Relaxed structures from a DFT study of these cases:
- an O vacancy with 2 N in place of 2 O beside it near the interface of amorphous SiO2 on amorphous InGaZnO4 (model 2)
- an O vacancy near the interface of amorphous SiO2 on amorphous InGaZnO4 (model 2)

They can include metastable forms and reference structures, such as a clean host or a free molecule. Learned potentials proposed many of the starting structures, and made any amorphous part.

A periodic cell (Ga20In20N2O147Si35Zn20, charge +2, net moment 2 μB), relaxed in HSE06:
244
Lattice="11 0 0 0 11 0 0 0 26.7144" pbc="T T T"
In 8.311 5.717 0.021
In 10.976 9.036 0.006
O 6.941 1.416 0.132
Zn 8.998 1.136 0.168
O 7.187 3.91 0.544
Zn 10.688 3.507 0.577
O 6.629 6.877 0.674
Zn 5.836 0.089 0.848
O 6.769 9.431 0.885
Ga 2.532 10.51 1.037
O 9.726 10.539 0.964
Zn 2.694 7.57 1.138
O 9.749 7.833 1.246
Zn 2.354 2.575 1.691
O 3.943 6.268 1.742
O 4.213 0 1.762
O 9.514 2.368 1.751
O 1.508 9.141 1.785
O 0.99 4.055 1.981
O 9.036 5.312 1.991
O 1.618 0.85 2.095
Zn 10.732 6.545 2.229
In 8.495 9.211 2.207
Zn 10.545 0.719 2.389
In 7.895 3.403 2.552
In 5.71 6.688 2.575
O 3.46 3.316 3.046
O 1.479 6.802 2.954
In 2.852 5.263 3.223
O 6.612 2.023 3.425
O 7.423 7.653 3.399
Ga 4.562 10.257 3.436
O 6.75 5.07 3.611
Ga 1.732 8.556 3.599
O 8.946 10.741 3.554
Ga 8.458 5.998 3.682
O 3.617 8.717 3.727
In 0.095 3.574 3.764
O 6.34 10.176 3.815
Zn 4.802 2.389 4.045
Zn 1.926 0.737 4.118
O 10.008 6.768 4.227
O 0.217 1.617 4.259
O 9.174 4.016 4.317
Ga 7.37 0.636 4.405
O 3.832 0.6 4.499
O 4.446 6.213 4.518
O 0.996 9.955 4.605
Zn 10.158 0.072 5.11
O 1.528 4.637 5.098
Zn 6.853 8.663 5.127
Ga 5.814 5.112 5.314
O 1.878 7.711 5.522
O 8.648 1.251 5.643
Ga 3.756 7.65 5.562
O 4.615 3.65 5.668
In 0.198 6.444 5.849
O 6.718 6.727 6.102
O 5.028 8.931 6.083
O 6.162 0.931 6.232
Ga 2.79 3.661 6.164
In 9.04 3.162 6.304
O 8.15 9.484 6.315
O 7.151 4.21 6.403
In 4.306 0.01 6.495
O 2.464 1.852 6.483
Ga 1.121 9.42 6.458
O 9.676 5.281 6.873
O 0.03 10.934 6.913
O 10.836 8.203 7.089
Zn 6.158 2.664 7.2
Ga 7.899 5.834 7.213
Zn 7.857 0.285 7.257
O 3.897 6.708 7.292
O 2.701 9.825 7.326
Ga 0.875 1.473 7.406
O 10.801 2.963 7.453
Zn 5.637 7.591 7.584
Ga 9.149 8.71 7.615
O 2.689 4.152 7.941
O 8.028 2.198 8.133
Zn 10.797 4.632 8.439
Ga 2.855 5.902 8.546
O 8.587 7.156 8.491
O 4.474 0.524 8.578
O 6.703 5.631 8.735
Zn 3.277 2.39 8.762
O 0.979 6.133 8.816
O 5.342 3.032 8.936
O 8.582 10.015 8.887
O 1.583 1.348 9.115
O 5.597 8.694 9.113
In 3.7 9.599 9.142
Ga 8.568 2.667 9.798
Ga 5.553 4.631 9.752
O 2.746 7.719 9.85
O 9.319 4.484 10.019
Ga 8.072 5.946 9.994
Ga 0.862 7.521 10.053
Zn 9.963 10.661 10.1
O 3.891 5.399 10.2
O 9.977 1.609 10.326
In 7.202 9.113 10.296
In 5.253 1.286 10.381
O 0.385 9.3 10.453
Ga 0.791 2.042 10.569
O 3.584 2.451 10.787
O 3.611 10.52 11.03
O 7.255 2.215 11.075
O 1.219 3.717 11.205
O 6.658 5.011 11.228
O 8.106 7.339 11.226
Ga 3.682 7.054 11.383
O 6.204 10.661 11.392
Ga 3.097 4.042 11.543
N 10.971 6.74 11.642
O 8.805 9.98 11.68
Zn 10.691 4.787 11.784
In 1.758 10.161 11.848
O 5.352 7.764 11.902
O 0.869 1.005 12.095
In 7.762 0.661 12.451
O 2.586 5.808 12.455
In 9.694 8.299 12.457
O 2.869 8.39 12.488
Zn 6.386 3.528 12.655
In 4.624 9.668 12.709
In 6.792 6.504 12.819
O 4.477 4.064 12.854
Zn 1.564 7.262 13.417
N 10.206 3.785 13.517
O 6.378 1.808 13.597
O 7.709 4.777 13.721
O 0.415 8.922 13.652
O 9.293 0.925 13.845
In 0.476 2.064 13.773
O 8.358 7.551 13.944
O 2.461 10.585 13.864
In 3.606 5.224 14.277
O 5.623 10.461 14.277
O 5.34 6.49 14.424
O 2.121 3.085 14.577
Si 8.914 4.241 14.654
Si 1.271 9.929 14.677
Si 5.685 0.974 14.82
O 0.262 0.16 15.122
Si 9.605 0.094 15.189
O 4.247 1.591 15.229
O 2.275 6.638 15.183
O 8.982 9.627 15.203
Si 8.273 8.2 15.442
O 8.295 3.036 15.502
Si 3.14 2.611 15.74
O 9.694 5.181 15.731
Si 5.401 7.344 15.813
O 6.727 8.231 15.886
O 4.138 8.339 15.885
O 1.618 9.079 15.988
O 6.625 1.125 16.145
O 3.943 4.064 16.114
Si 2.632 7.849 16.241
O 9.196 0.831 16.537
Si 7.978 1.885 16.585
O 9.023 7.436 16.63
O 2.354 2.088 17.014
O 5.23 6.219 16.968
Si 9.374 5.947 17.152
Si 4.705 4.769 17.431
O 2.561 7.433 17.768
O 5.932 3.864 17.877
O 8.167 5.176 17.898
O 8.036 2.499 18.06
O 10.568 6.115 18.21
O 0.463 0.772 18.261
Si 1.74 1.77 18.468
Si 7.41 3.898 18.552
O 3.639 4.84 18.605
O 1.262 3.142 19.164
O 2.877 1.021 19.35
Si 2.562 7.865 19.332
O 9.846 9.705 19.254
Si 10.755 0.038 19.528
O 3.021 9.389 19.527
Si 10.845 6.505 19.779
O 1.091 7.519 19.864
O 7.409 3.914 20.148
O 3.589 6.949 20.147
Si 3.765 5.357 20.152
O 9.818 1.097 20.322
Si 2.589 10.738 20.312
O 0.119 5.093 20.533
O 9.65 7.37 20.453
O 0.996 10.657 20.507
Si 1.206 3.886 20.605
Si 9.268 8.94 20.608
O 5.224 5.124 20.702
O 7.678 9.008 20.941
O 2.635 4.561 20.96
Si 6.483 4.417 21.384
O 0.944 2.742 21.708
O 3.288 10.927 21.733
Si 9.341 0.549 21.777
O 9.826 9.952 21.801
O 7.726 0.491 21.868
O 5.908 3.18 22.244
O 7.272 5.495 22.244
O 5.588 9.863 22.194
Si 7.181 9.973 22.175
O 9.988 1.476 22.919
Si 4.375 10.661 22.888
Si 0.416 2.215 23.135
O 8.797 7.388 23.348
O 9.56 4.97 23.371
O 4.965 1.04 23.483
Si 8.216 5.877 23.493
Si 5.337 2.596 23.619
O 7.77 9.689 23.663
O 1.34 1.19 23.998
O 3.959 3.318 24.143
O 0.433 3.465 24.138
O 3.746 9.81 24.103
O 0.898 5.978 24.252
Si 8.817 8.654 24.353
Si 10.731 4.867 24.451
O 3.204 7.298 24.742
O 6.468 2.844 24.758
O 10.24 9.19 24.814
O 7.487 5.631 24.88
Si 3.949 8.663 25.222
Si 2.035 6.344 25.339
O 5.544 8.4 25.381
Si 1.163 1.264 25.617
Si 3.441 3.493 25.661
O 8.11 8.16 25.755
O 2.744 4.933 25.859
O 10.177 4.878 25.996
O 10.75 1.838 26.147
O 2.348 2.348 26.208
O 1.47 10.806 26.239
Si 6.328 2.876 26.369
Si 6.682 8.229 26.491
O 4.717 3.138 26.643
O 1.306 7.13 26.552
O 3.475 9.094 26.703
